Relaxed crystal structures

LiY3Te4 (I4/mmm), relaxed in r2SCAN+rVV10:
{"group": "I4/mmm", "cell": {"a": 6.11, "c": 12.222}, "sites": [["Li", "2a", 0, 0, 0], ["Y", "2b", 0, 0, 0.5], ["Y", "4d", 0, 0.5, 0.25], ["Te", "4c", 0, 0.5, 0], ["Te", "4e", 0, 0, 0.2431]]}

LiYSc2Te4 (I4/mmm), relaxed in r2SCAN+rVV10:
{"group": "I4/mmm", "cell": {"a": 5.957, "c": 11.849}, "sites": [["Li", "2a", 0, 0, 0], ["Y", "2b", 0, 0, 0.5], ["Sc", "4d", 0, 0.5, 0.25], ["Te", "4c", 0, 0.5, 0], ["Te", "4e", 0, 0, 0.2409]]}

NaSc3Te4 (I4/mmm), relaxed in r2SCAN+rVV10:
{"group": "I4/mmm", "cell": {"a": 5.92, "c": 11.876}, "sites": [["Na", "2a", 0, 0, 0], ["Sc", "2b", 0, 0, 0.5], ["Sc", "4d", 0, 0.5, 0.25], ["Te", "4c", 0, 0.5, 0], ["Te", "4e", 0, 0, 0.2544]]}

LiLa3Te4 (I4/mmm), relaxed in r2SCAN+rVV10:
{"group": "I4/mmm", "cell": {"a": 6.417, "c": 12.781}, "sites": [["Li", "2a", 0, 0, 0], ["La", "2b", 0, 0, 0.5], ["La", "4d", 0, 0.5, 0.25], ["Te", "4c", 0, 0.5, 0], ["Te", "4e", 0, 0, 0.2406]]}
